Relaxed surfaces of Ag2HgSnTe2Se2 (P1)

Miller indices refer to the conventional cell with roughly a = 6.3 Å, b = 6.3 Å, c = 7.4 Å, alpha = 64.8°, beta = 64.8°, gamma = 90.0°. A slab's termination, or an adsorbate's site, needn't be the most stable one. Unless it was free, the lattice is the bulk crystal's, which may come from another functional.

A (01-1) slab (10 Ag, 5 Hg, 10 Se, 5 Sn and 10 Te atoms), relaxed in r2SCAN+rVV10 with the first 16 atoms held:
40
Lattice="6.2262 0 0 3.0486 11.0478 0 0 0 30.8734" pbc="T T F"
Hg 2.955 10.13 12.151
Se 1.426 1.226 12.614
Sn 6.259 3.315 13.018
Se 1.497 5.353 13.405
Ag 6.138 7.297 14.046
Te 7.602 9.596 14.354
Ag 2.954 0.784 14.69
Te 4.708 2.828 15.219
Hg 2.965 4.949 15.574
Se 4.484 7.093 16.037
Sn 3.09 9.181 16.44
Se 1.507 0.171 16.828
Ag 6.147 2.115 17.468
Te 1.385 4.415 17.777
Ag 6.012 6.651 18.112
Te 7.766 8.694 18.641
Te 4.946 8.822 7.176
Te 1.915 2.164 7.693
Ag 3.156 7.274 8.285
Ag 3.632 10.903 8.476
Hg 6.253 3.178 9.165
Se 7.401 6.118 9.236
Sn 6.325 8.422 9.498
Se 7.695 10.581 9.974
Ag 2.6 1.345 10.215
Te 4.353 3.573 10.997
Ag 2.985 6.042 11.091
Te 4.73 8.026 11.777
Hg 6.103 10.923 18.939
Se 4.625 1.96 19.595
Sn 3.082 3.981 19.93
Se 4.371 6.227 20.223
Ag 2.699 8.125 21.138
Te 4.482 10.293 21.198
Hg 6.354 5.689 21.743
Ag 6.146 1.597 21.782
Te 1.765 3.601 22.354
Sn 6.7 10.031 22.767
Se 7.468 7.688 23.246
Se 4.67 0.876 23.856

A (20-1) slab (10 Ag, 5 Hg, 10 Se, 5 Sn and 10 Te atoms), relaxed in r2SCAN+rVV10 with the first 8 atoms held:
40
Lattice="6.2099 0 0 -0.1745 17.4904 0 0 0 23.2516" pbc="T T F"
Ag 6.099 4.388 11.535
Ag 0.306 0.086 11.614
Se 1.577 2.341 11.564
Te 1.573 6.588 11.562
Hg -0.085 8.798 11.556
Se 1.396 15.309 11.573
Te 1.492 11.068 11.716
Sn -0.126 13.274 11.672
Se 1.532 15.281 6.743
Te 1.369 6.521 6.812
Se 1.666 10.808 6.987
Te 1.725 2.215 7.155
Ag 0.65 13.069 7.681
Ag 0.304 17.272 7.753
Sn 0.459 8.846 7.868
Hg 0.146 4.248 8.043
Ag 2.862 6.885 9.108
Hg 2.519 15.293 9.073
Se 4.6 8.914 9.304
Ag 2.845 11.182 9.31
Te 4.644 13.276 9.313
Sn 3.164 2.267 9.519
Te 4.47 17.452 9.534
Se 4.342 4.594 9.576
Se 4.402 13.123 13.639
Te 4.626 0.044 13.666
Hg 3.106 2.494 13.774
Se 4.564 8.965 13.768
Sn 3.157 6.832 13.897
Ag 2.776 15.276 13.884
Te 4.835 4.61 13.975
Ag 2.688 10.866 14.226
Ag 0.469 8.987 15.342
Sn 0.481 0.008 15.41
Hg -0.044 12.521 15.361
Ag 0.907 4.439 15.53
Se 1.8 6.788 15.991
Se 1.722 2.087 16.088
Te 1.346 15.195 16.242
Te 1.65 11.045 16.724

A (203) slab (16 Ag, 8 Hg, 16 Se, 8 Sn and 16 Te atoms), relaxed in r2SCAN+rVV10 with the first 22 atoms held:
64
Lattice="6.2099 0 0 -0.2122 17.3458 0 0 0 29.8495" pbc="T T F"
Se 4.581 2.121 11.721
Sn 6.065 4.181 11.721
Te 4.476 10.642 11.7
Ag 2.893 2.104 13.768
Se 1.378 4.235 13.757
Hg 2.909 6.42 13.805
Te 1.36 12.919 13.781
Ag 3.107 15.034 13.837
Se 1.375 8.578 13.907
Sn 2.859 10.638 13.906
Te 1.27 17.098 13.886
Se 4.381 10.692 15.943
Te 4.576 2.029 15.967
Ag 0.113 4.144 16.022
Ag 5.897 8.561 15.954
Hg 5.913 12.876 15.991
Te 4.486 6.209 16.071
Se 4.378 15.034 16.092
Sn 5.863 17.094 16.092
Ag 2.69 15.017 18.14
Se 1.175 17.148 18.129
Te 1.37 8.485 18.153
Se 4.247 2.231 6.749
Se 4.782 6.224 7.048
Te 4.452 10.671 7.041
Te 4.103 14.958 6.971
Ag 5.352 0.073 7.644
Hg 5.97 3.516 7.925
Sn 5.564 8.348 7.971
Ag 5.637 12.966 7.98
Ag 3.148 6.639 9.057
Te 1.487 0.096 9.186
Ag 3.606 2.006 9.274
Se 1.459 8.656 9.34
Sn 2.781 15.119 9.337
Hg 2.957 11.086 9.356
Te 1.703 4.234 9.595
Se 1.282 13.055 9.727
Te 4.545 6.487 11.541
Se 4.237 15.268 11.482
Hg -0.196 17.308 11.511
Ag 0.162 8.571 11.607
Ag 5.659 13.121 11.742
Hg 2.937 2.046 18.187
Se 1.337 4.174 18.344
Ag 3.234 10.517 18.322
Te 1.359 12.62 18.253
Sn 2.932 6.21 18.361
Te 4.576 15.067 20.223
Se 4.367 6.441 20.433
Te 4.554 1.968 20.511
Sn 5.905 12.604 20.473
Ag 6.098 4.475 20.594
Se 4.522 10.492 20.558
Ag 0.075 17.254 20.629
Hg 0.38 8.442 20.727
Hg 2.482 14.697 21.874
Sn 2.24 1.707 21.955
Ag 2.364 6.185 22.083
Ag 2.44 10.41 22.133
Se 1.077 12.684 22.625
Se 1.283 16.863 22.946
Te 1.143 3.932 22.992
Te 1.149 8.312 23.286

A (20-1) slab (16 Ag, 8 Hg, 16 Se, 8 Sn and 16 Te atoms), relaxed in r2SCAN+rVV10 with the first 23 atoms held:
64
Lattice="6.2099 0 0 -0.1745 17.4904 0 0 0 29.7547" pbc="T T F"
Te 1.492 11.068 11.716
Sn -0.126 13.274 11.672
Te 4.769 0.077 13.73
Hg 3.112 2.287 13.723
Se 4.593 8.799 13.741
Se 4.6 13.32 13.732
Ag 2.912 15.368 13.703
Sn 3.071 6.764 13.84
Ag 3.328 11.065 13.781
Te 4.689 4.557 13.884
Se 1.58 2.288 15.908
Ag 0.315 4.554 15.949
Se 1.587 6.809 15.899
Ag 6.109 8.857 15.871
Te 1.582 11.057 15.897
Hg -0.075 13.267 15.891
Sn 0.058 0.253 16.007
Te 1.501 15.537 16.052
Ag 3.096 2.346 18.038
Se 4.784 0.299 18.067
Te 4.779 4.546 18.065
Hg 3.122 6.756 18.059
Se 4.603 13.267 18.076
Se 1.507 15.287 6.686
Te 1.372 6.58 6.858
Se 1.631 10.895 6.905
Te 1.753 2.241 7.084
Ag 0.552 13.121 7.678
Ag 0.304 17.311 7.695
Sn 0.45 8.939 7.826
Hg 0.165 4.231 8.015
Ag 3.08 6.88 9.003
Hg 2.4 15.315 9.044
Se 4.611 9.021 9.286
Ag 2.723 11.228 9.264
Te 4.592 13.295 9.35
Sn 3.157 2.263 9.478
Te 4.438 17.431 9.457
Se 4.387 4.569 9.575
Te 1.649 6.617 11.435
Ag 0.235 0.013 11.517
Se 1.559 2.284 11.504
Ag -0.028 4.4 11.55
Hg 6.097 8.758 11.564
Se 1.462 15.294 11.551
Sn 3.039 11.215 18.218
Ag 3.282 15.529 18.213
Te 4.744 9.035 18.274
Se 1.378 11.091 20.194
Te 1.388 15.505 20.223
Hg 0.049 0.497 20.316
Se 1.551 6.898 20.282
Te 1.795 2.588 20.435
Sn 0.082 4.791 20.417
Ag 5.936 13.23 20.409
Ag 5.9 8.786 20.795
Ag 3.651 6.91 21.877
Hg 3.154 10.481 21.907
Sn 3.504 15.451 21.903
Ag 4.036 2.42 22.033
Se 4.87 0.061 22.603
Se 5.001 4.731 22.558
Te 4.53 13.156 22.779
Te 4.822 8.98 23.27
